Relaxed structures: Fm-3m CaS(100) on I4/mmm Sr2TiO4(001)

5 cells of CaS(100) on 5 of Sr2TiO4(001), with [03-1] along [2-10]; the film is strained by −3.4% and −3.4% in the plane and +1.3% along its normal. The learned potential PET-MAD placed the film on the substrate, for up to three pairs of terminations. DFT then relaxed up to 6 Å on each side of the interface, with the rest of the substrate held and the rest of the film rigid, and the same atoms of each slab alone.

The interface (35 Ca, 60 O, 35 S, 30 Sr and 15 Ti atoms), relaxed in r2SCAN+rVV10:
175
Lattice="3.8813 7.7626 0 -7.7626 3.8813 0 0 0 50.4" pbc="T T F"
O -3.888 3.88 6.794
O -0.007 3.88 6.794
O -3.888 7.762 6.794
O -0.007 7.762 6.794
O 3.874 7.762 6.794
Sr -1.936 1.946 6.96
Sr -5.817 5.828 6.96
Sr -1.936 5.828 6.96
Sr 1.946 5.828 6.96
Sr -1.936 9.709 6.96
Ti 0.002 0.004 8.734
O -3.884 1.941 8.745
O -0.003 1.942 8.745
O -5.825 3.882 8.747
Ti -3.879 3.885 8.734
O -1.944 3.882 8.747
Ti 0.002 3.885 8.734
O 1.937 3.883 8.747
O -3.884 5.823 8.745
O -0.003 5.823 8.745
Ti -3.879 7.767 8.734
O -1.944 7.764 8.747
Ti 0.002 7.767 8.734
O 1.937 7.764 8.747
O -3.884 9.704 8.745
Sr -1.939 1.944 10.592
Sr -5.82 5.825 10.592
Sr -1.939 5.825 10.592
Sr 1.942 5.825 10.592
Sr -1.939 9.706 10.592
O -3.886 3.882 10.747
O -0.005 3.882 10.747
O -3.886 7.764 10.747
O -0.005 7.763 10.747
O 3.876 7.763 10.747
O -1.941 1.941 13.06
O -5.822 5.822 13.06
O -1.941 5.822 13.06
O 1.941 5.822 13.06
O -1.941 9.703 13.06
Sr 0 0 13.219
Sr -3.881 3.881 13.219
Sr 0 3.881 13.219
Sr -3.881 7.763 13.219
Sr 0 7.763 13.219
O -3.881 1.941 15.049
Ti -1.941 1.941 15.049
O 0 1.941 15.049
O -5.822 3.881 15.049
O -1.941 3.881 15.049
O 1.941 3.881 15.049
Ti -5.822 5.822 15.049
O -3.881 5.822 15.049
Ti -1.941 5.822 15.049
O 0 5.822 15.049
Ti 1.941 5.822 15.049
O -1.941 7.763 15.049
O 1.941 7.763 15.049
O -3.881 9.703 15.049
Ti -1.941 9.703 15.049
Sr 0 0 16.88
Sr -3.881 3.881 16.88
Sr 0 3.881 16.88
Sr -3.881 7.763 16.88
Sr 0 7.763 16.88
O -1.941 1.941 17.039
O -5.822 5.822 17.039
O -1.941 5.822 17.039
O 1.941 5.822 17.039
O -1.941 9.703 17.039
O -7.722 3.905 19.334
O -0.029 3.85 19.326
O -3.856 7.729 19.334
O -0.029 7.799 19.325
O -3.888 3.884 19.387
Sr -1.899 1.91 19.498
Sr -5.859 5.849 19.5
Sr 1.945 5.817 19.494
Sr -1.912 5.86 19.498
Sr -1.969 9.663 19.499
O 0.004 1.94 21.337
Ti -3.878 3.877 21.258
O -0.001 5.81 21.272
O -5.808 7.757 21.292
O -1.94 7.76 21.335
O 1.932 7.765 21.276
O -3.874 9.714 21.294
O -3.873 1.957 21.412
O -5.802 3.872 21.431
O -1.959 3.887 21.406
Ti 0.025 3.888 21.366
O -3.889 5.8 21.425
Ti 0.011 7.734 21.363
Ti -3.885 7.783 21.374
Ti 3.858 7.754 21.372
Sr -1.921 2.017 23.147
Sr -5.838 5.739 23.15
Sr -2.014 5.836 23.149
Sr -1.854 9.683 23.148
Sr 1.944 5.816 23.195
O 0.108 3.884 23.257
O -0.007 7.636 23.255
O 3.746 7.787 23.269
O -3.863 7.879 23.27
O -3.864 3.862 23.591
Ca -3.839 3.83 25.86
S -1.135 3.411 26.324
S -6.531 4.228 26.321
S -3.424 6.521 26.323
S -0.36 8.888 26.322
S 1.987 5.761 26.351
Ca -0.709 6.174 26.513
Ca -6.187 6.945 26.531
Ca 2.407 8.459 26.494
Ca -3.077 9.225 26.512
Ca -1.159 3.435 29.227
Ca -6.51 4.201 29.228
Ca -3.448 6.495 29.231
Ca -0.333 8.908 29.223
S -3.834 3.821 29.282
Ca 1.99 5.763 29.29
S -0.718 6.162 29.267
S -6.175 6.934 29.273
S 2.392 8.468 29.261
S -3.065 9.239 29.267
S -1.115 3.431 32.125
Ca -3.832 3.819 32.125
S -6.549 4.207 32.125
S 1.99 5.76 32.125
Ca -0.727 6.148 32.125
S -3.444 6.536 32.125
Ca -6.161 6.924 32.125
Ca 2.378 8.477 32.125
S -0.339 8.865 32.125
Ca -3.056 9.253 32.125
Ca -1.115 3.431 35.003
S -3.832 3.819 35.003
Ca -6.549 4.207 35.003
Ca 1.99 5.76 35.003
S -0.727 6.148 35.003
Ca -3.444 6.536 35.003
S -6.161 6.924 35.003
S 2.378 8.477 35.003
Ca -0.339 8.865 35.003
S -3.056 9.253 35.003
S -1.115 3.431 37.881
Ca -3.832 3.819 37.881
S -6.549 4.207 37.881
S 1.99 5.76 37.881
Ca -0.727 6.148 37.881
S -3.444 6.536 37.881
Ca -6.161 6.924 37.881
Ca 2.378 8.477 37.881
S -0.339 8.865 37.881
Ca -3.056 9.253 37.881
S -3.828 3.82 40.734
S -0.723 6.149 40.734
S -6.156 6.925 40.734
S 2.382 8.478 40.734
S -3.051 9.254 40.734
Ca -1.11 3.432 40.767
Ca -6.544 4.208 40.767
Ca 1.995 5.761 40.767
Ca -3.438 6.537 40.767
Ca -0.334 8.866 40.767
Ca -3.827 3.818 43.564
Ca -0.722 6.147 43.564
Ca -6.155 6.923 43.564
Ca 2.383 8.476 43.564
Ca -3.05 9.252 43.564
S -1.109 3.431 43.652
S -6.543 4.207 43.652
S 1.996 5.76 43.652
S -3.438 6.536 43.652
S -0.333 8.865 43.652

The strained slab of Fm-3m CaS(100) alone (35 Ca and 35 S atoms), relaxed in r2SCAN+rVV10:
70
Lattice="3.8813 7.7626 0 -7.7626 3.8813 0 0 0 30.72" pbc="T T F"
S -1.113 3.427 6.71
S -6.548 4.204 6.71
S 1.992 5.756 6.71
S -3.442 6.533 6.71
S -0.337 8.861 6.71
Ca -3.83 3.816 6.807
Ca -0.725 6.144 6.807
Ca -6.159 6.921 6.807
Ca 2.38 8.473 6.807
Ca -3.054 9.25 6.807
Ca -1.115 3.428 9.598
S -3.832 3.816 9.62
Ca -6.549 4.204 9.598
Ca 1.99 5.757 9.598
S -0.727 6.145 9.62
Ca -3.443 6.533 9.598
S -6.161 6.921 9.62
S 2.378 8.474 9.62
Ca -0.339 8.862 9.598
S -3.056 9.25 9.62
S -1.116 3.429 12.48
Ca -3.833 3.817 12.48
S -6.55 4.205 12.48
S 1.989 5.758 12.48
Ca -0.728 6.146 12.48
S -3.445 6.534 12.48
Ca -6.162 6.923 12.48
Ca 2.377 8.475 12.48
S -0.34 8.863 12.48
Ca -3.057 9.251 12.48
Ca -1.116 3.429 15.358
S -3.833 3.817 15.358
Ca -6.55 4.205 15.358
Ca 1.989 5.758 15.358
S -0.728 6.146 15.358
Ca -3.445 6.534 15.358
S -6.162 6.923 15.358
S 2.377 8.475 15.358
Ca -0.34 8.863 15.358
S -3.057 9.251 15.358
S -1.116 3.429 18.236
Ca -3.833 3.817 18.236
S -6.55 4.205 18.236
S 1.989 5.758 18.236
Ca -0.728 6.146 18.236
S -3.445 6.534 18.236
Ca -6.162 6.923 18.236
Ca 2.377 8.475 18.236
S -0.34 8.863 18.236
Ca -3.057 9.251 18.236
Ca -1.111 3.43 21.122
S -3.829 3.818 21.09
Ca -6.545 4.206 21.122
Ca 1.994 5.759 21.122
S -0.724 6.147 21.09
Ca -3.44 6.535 21.122
S -6.157 6.923 21.09
S 2.381 8.476 21.09
Ca -0.335 8.864 21.122
S -3.052 9.252 21.09
Ca -3.828 3.816 23.919
Ca -0.723 6.145 23.919
Ca -6.156 6.921 23.919
Ca 2.382 8.474 23.919
Ca -3.051 9.25 23.919
S -1.11 3.429 24.007
S -6.544 4.205 24.007
S 1.995 5.758 24.007
S -3.439 6.534 24.007
S -0.334 8.863 24.007
